Relaxed structures from a DFT study of these cases:
- Zn in place of one Si atom in the top plane of the Si-terminated IrSi(011) surface; axes b < a < c
- Zn in place of one Si atom 1.5 Å below the Si-terminated IrSi(011) surface; axes b < a < c
- Zn in place of one Si atom 2.7 Å below the Si-terminated IrSi(011) surface; axes b < a < c
- Zn in place of one Si atom 4.5 Å below the Si-terminated IrSi(011) surface; axes b < a < c

They can include metastable forms, forms that only their symmetry keeps from distorting, and reference structures, such as a clean host or a free molecule. Many lattices were held, and may come from another functional. Learned potentials proposed many of the starting structures, and made any amorphous part.

A slab (32 Ir, 31 Si and 1 Zn atoms), relaxed in rev-vdW-DF2 with the first 20 atoms held:
64
Lattice="9.0045 0 0 -2.1388 8.7468 0 0 0 24.1" pbc="T T F"
Si 1.628 0.965 5.5
Si 7.384 2.563 5.5
Si 5.061 5.339 5.5
Si 1.812 6.936 5.5
Ir 3.87 0.513 6.288
Ir 8.356 0.492 6.288
Ir 2.784 4.865 6.288
Ir 7.303 4.887 6.288
Ir 0.675 2.987 6.55
Ir 5.194 3.008 6.55
Ir -0.377 7.381 6.55
Ir 4.108 7.36 6.55
Si 6.166 0.937 7.338
Si 2.918 2.535 7.338
Si 0.594 5.311 7.338
Si 6.351 6.908 7.338
Si 2.835 0.018 8.418
Si 8.591 1.615 8.418
Si 6.268 4.391 8.418
Si 3.02 5.989 8.418
Ir -0.473 3.931 9.247
Ir 3.998 3.908 9.237
Ir -1.574 8.284 9.248
Ir 2.963 8.303 9.243
Ir 6.415 2.069 9.441
Ir 1.881 2.023 9.469
Ir 0.853 6.438 9.476
Ir 5.317 6.406 9.479
Si 4.151 1.591 10.195
Si 1.79 4.335 10.238
Si -1.417 5.971 10.21
Si 5.226 8.741 10.249
Si 0.715 0.728 11.342
Si 7.416 3.493 11.338
Si 4.14 5.133 11.323
Si 1.842 7.885 11.34
Ir 5.115 3.045 12.039
Ir -0.444 7.406 12.116
Ir 3.009 1.17 12.244
Ir 0.639 3.039 12.17
Ir 6.431 5.541 12.246
Ir 4.065 7.439 12.156
Ir 7.523 1.188 12.325
Ir 1.943 5.565 12.294
Si 2.933 3.483 13.08
Si -0.344 5.061 13.147
Si 6.375 7.865 13.109
Si 5.235 0.752 13.169
Si 5.439 4.132 14.212
Si 3.012 6.863 14.296
Si -0.108 8.544 14.255
Si -0.363 2.547 14.393
Ir 1.977 2.076 14.833
Ir 0.716 6.41 14.864
Ir 5.363 6.505 14.86
Ir 6.356 1.996 15.012
Ir 3.27 4.587 15.106
Ir 8.811 0.232 15.175
Ir 7.575 4.551 15.182
Ir 4.256 0.16 15.264
Si 4.148 2.525 15.819
Si -1.402 6.883 15.813
Si 4.38 8.457 15.802
Zn 0.945 4.138 16.065

A slab (32 Ir, 31 Si and 1 Zn atoms), relaxed in rev-vdW-DF2 with the first 20 atoms held:
64
Lattice="9.0045 0 0 -2.1388 8.7468 0 0 0 24.1" pbc="T T F"
Si 1.628 0.965 5.5
Si 7.384 2.563 5.5
Si 5.061 5.339 5.5
Si 1.812 6.936 5.5
Ir 3.87 0.513 6.288
Ir 8.356 0.492 6.288
Ir 2.784 4.865 6.288
Ir 7.303 4.887 6.288
Ir 0.675 2.987 6.55
Ir 5.194 3.008 6.55
Ir -0.377 7.381 6.55
Ir 4.108 7.36 6.55
Si 6.166 0.937 7.338
Si 2.918 2.535 7.338
Si 0.594 5.311 7.338
Si 6.351 6.908 7.338
Si 2.835 0.018 8.418
Si 8.591 1.615 8.418
Si 6.268 4.391 8.418
Si 3.02 5.989 8.418
Ir -0.478 3.933 9.249
Ir 4 3.912 9.245
Ir -1.573 8.278 9.248
Ir 2.958 8.312 9.241
Ir 0.842 6.44 9.42
Ir 1.884 2.032 9.472
Ir 6.421 2.071 9.458
Ir 5.309 6.401 9.456
Si 4.162 1.607 10.208
Si 1.801 4.367 10.248
Si -1.447 5.942 10.21
Si 5.231 8.719 10.238
Si 1.838 7.847 11.336
Si 0.728 0.734 11.356
Si 7.426 3.487 11.362
Si 4.184 5.073 11.355
Ir -0.46 7.346 11.943
Ir 0.652 3.048 12.136
Ir 5.154 3.01 12.148
Ir 4.068 7.412 12.114
Ir 3.013 1.165 12.22
Ir 7.539 1.148 12.309
Ir 1.991 5.525 12.344
Ir 6.455 5.516 12.321
Si 5.225 0.668 13.186
Si 2.953 3.439 13.206
Si -0.273 5.118 13.189
Si 6.41 7.839 13.186
Zn 0.059 8.437 14.188
Si -0.249 2.393 14.288
Si 5.579 4.094 14.3
Si 3.212 6.765 14.3
Ir 6.476 1.927 14.956
Ir 2.051 2.064 15.066
Ir 0.985 6.22 15.085
Ir 5.529 6.397 15.051
Ir 8.909 0.164 15.284
Ir 7.813 4.442 15.265
Ir 3.398 4.523 15.272
Ir 4.444 0.019 15.356
Si 4.307 2.397 15.828
Si -1.197 6.836 15.767
Si 1.063 4 15.889
Si 4.538 8.399 15.862

A slab (32 Ir, 31 Si and 1 Zn atoms), relaxed in rev-vdW-DF2 with the first 20 atoms held:
64
Lattice="9.0045 0 0 -2.1388 8.7468 0 0 0 24.1" pbc="T T F"
Si 1.628 0.965 5.5
Si 7.384 2.563 5.5
Si 5.061 5.339 5.5
Si 1.812 6.936 5.5
Ir 3.87 0.513 6.288
Ir 8.356 0.492 6.288
Ir 2.784 4.865 6.288
Ir 7.303 4.887 6.288
Ir 0.675 2.987 6.55
Ir 5.194 3.008 6.55
Ir -0.377 7.381 6.55
Ir 4.108 7.36 6.55
Si 6.166 0.937 7.338
Si 2.918 2.535 7.338
Si 0.594 5.311 7.338
Si 6.351 6.908 7.338
Si 2.835 0.018 8.418
Si 8.591 1.615 8.418
Si 6.268 4.391 8.418
Si 3.02 5.989 8.418
Ir -0.483 3.934 9.244
Ir 3.999 3.9 9.237
Ir -1.575 8.28 9.241
Ir 2.949 8.305 9.265
Ir 0.846 6.434 9.448
Ir 1.874 2.023 9.451
Ir 6.412 2.06 9.465
Ir 5.312 6.396 9.454
Si 4.126 1.593 10.23
Si 1.794 4.342 10.223
Si -1.422 5.986 10.239
Si 5.235 8.717 10.223
Si 7.4 3.487 11.329
Si 4.152 5.089 11.326
Si 0.744 0.687 11.372
Si 1.824 7.848 11.359
Ir 0.646 3.028 12.11
Ir 5.119 3.011 12.097
Ir -0.442 7.333 12.111
Ir 4.082 7.413 12.108
Ir 2.995 1.12 12.254
Ir 7.525 1.157 12.296
Ir 1.956 5.536 12.304
Ir 6.426 5.507 12.279
Si 5.214 0.691 13.107
Si 2.905 3.421 13.11
Si -0.321 5.08 13.105
Si 6.425 7.858 13.116
Si -0.415 2.488 14.242
Si 5.39 4.172 14.228
Si 2.981 6.895 14.228
Ir 5.294 6.506 14.841
Ir 6.301 2.035 14.861
Ir 0.72 6.424 14.902
Ir 1.821 2.171 15.002
Ir 7.623 4.532 15.144
Ir 3.194 4.622 15.124
Ir 4.285 0.142 15.241
Ir 8.702 0.268 15.189
Si -1.494 6.867 15.591
Si 4.125 2.517 15.747
Si 0.886 4.189 15.767
Si 4.346 8.498 15.807
Zn -0.109 8.719 16.211

A slab (32 Ir, 31 Si and 1 Zn atoms), relaxed in rev-vdW-DF2 with the first 20 atoms held:
64
Lattice="9.0045 0 0 -2.1388 8.7468 0 0 0 24.1" pbc="T T F"
Si 1.628 0.965 5.5
Si 7.384 2.563 5.5
Si 5.061 5.339 5.5
Si 1.812 6.936 5.5
Ir 3.87 0.513 6.288
Ir 8.356 0.492 6.288
Ir 2.784 4.865 6.288
Ir 7.303 4.887 6.288
Ir 0.675 2.987 6.55
Ir 5.194 3.008 6.55
Ir -0.377 7.381 6.55
Ir 4.108 7.36 6.55
Si 6.166 0.937 7.338
Si 2.918 2.535 7.338
Si 0.594 5.311 7.338
Si 6.351 6.908 7.338
Si 2.835 0.018 8.418
Si 8.591 1.615 8.418
Si 6.268 4.391 8.418
Si 3.02 5.989 8.418
Ir -0.479 3.94 9.23
Ir 2.952 8.317 9.248
Ir 4.008 3.897 9.266
Ir -1.568 8.264 9.253
Ir 6.408 2.071 9.44
Ir 5.307 6.397 9.45
Ir 1.881 2.019 9.452
Ir 0.845 6.437 9.472
Si 1.816 4.327 10.223
Si -1.447 5.965 10.241
Si 5.24 8.727 10.219
Si 4.131 1.604 10.254
Si 0.758 0.722 11.342
Si 7.367 3.478 11.31
Si 1.802 7.886 11.325
Si 4.139 5.074 11.383
Ir 0.584 3.077 11.977
Ir 5.167 2.998 12.101
Ir -0.481 7.39 12.146
Ir 4.078 7.43 12.052
Ir 1.916 5.648 12.203
Ir 3.037 1.094 12.336
Ir 7.572 1.136 12.301
Ir 6.44 5.503 12.324
Si 5.301 0.7 13.124
Si -0.285 5.045 13.104
Si 6.336 7.816 13.193
Zn 2.849 3.484 13.254
Si -0.196 2.415 14.232
Si 3.168 6.73 14.244
Si 5.469 4.104 14.299
Si -0.043 8.504 14.304
Ir 6.473 1.95 14.924
Ir 0.885 6.303 14.888
Ir 5.463 6.395 15.075
Ir 4.352 0.096 15.179
Ir 2.009 2 15.235
Ir 7.772 4.46 15.171
Ir 8.891 0.16 15.269
Ir 3.328 4.569 15.483
Si 4.296 2.44 15.819
Si 1.013 4.053 15.824
Si -1.277 6.803 15.809
Si 4.442 8.412 15.787

A slab (32 Ir, 31 Si and 1 Zn atoms), relaxed in rev-vdW-DF2 with the first 20 atoms held:
64
Lattice="9.0045 0 0 -2.1388 8.7468 0 0 0 24.1" pbc="T T F"
Si 1.628 0.965 5.5
Si 7.384 2.563 5.5
Si 5.061 5.339 5.5
Si 1.812 6.936 5.5
Ir 3.87 0.513 6.288
Ir 8.356 0.492 6.288
Ir 2.784 4.865 6.288
Ir 7.303 4.887 6.288
Ir 0.675 2.987 6.55
Ir 5.194 3.008 6.55
Ir -0.377 7.381 6.55
Ir 4.108 7.36 6.55
Si 6.166 0.937 7.338
Si 2.918 2.535 7.338
Si 0.594 5.311 7.338
Si 6.351 6.908 7.338
Si 2.835 0.018 8.418
Si 8.591 1.615 8.418
Si 6.268 4.391 8.418
Si 3.02 5.989 8.418
Ir -1.589 8.229 9.155
Ir -0.477 3.93 9.268
Ir 3.993 3.899 9.254
Ir 2.955 8.307 9.262
Ir 1.853 2.044 9.354
Ir 0.849 6.436 9.449
Ir 6.4 2.052 9.467
Ir 5.292 6.396 9.475
Si 4.072 1.577 10.239
Si 1.783 4.336 10.242
Si -1.422 5.985 10.21
Si 5.265 8.735 10.253
Zn 0.741 0.81 11.323
Si 7.365 3.495 11.329
Si 4.128 5.152 11.324
Si 1.83 7.868 11.336
Ir 5.065 3.068 12.022
Ir -0.437 7.341 12.068
Ir 4.073 7.456 12.138
Ir 0.586 3.16 12.17
Ir 6.415 5.531 12.249
Ir 7.445 1.236 12.345
Ir 1.97 5.577 12.325
Ir 3.09 1.098 12.382
Si 2.904 3.449 13.104
Si 6.384 7.869 13.055
Si 5.275 0.763 13.221
Si -0.349 5.147 13.187
Si 5.451 4.083 14.23
Si -0.13 8.488 14.242
Si -0.411 2.457 14.29
Si 3.031 6.84 14.289
Ir 1.919 2.08 14.918
Ir 5.365 6.445 14.859
Ir 8.78 0.184 15.143
Ir 6.364 1.972 15.121
Ir 0.781 6.346 15.052
Ir 7.651 4.508 15.247
Ir 3.219 4.564 15.152
Ir 4.233 0.125 15.252
Si 4.154 2.495 15.805
Si 0.924 4.062 15.8
Si -1.42 6.868 15.792
Si 4.362 8.405 15.822
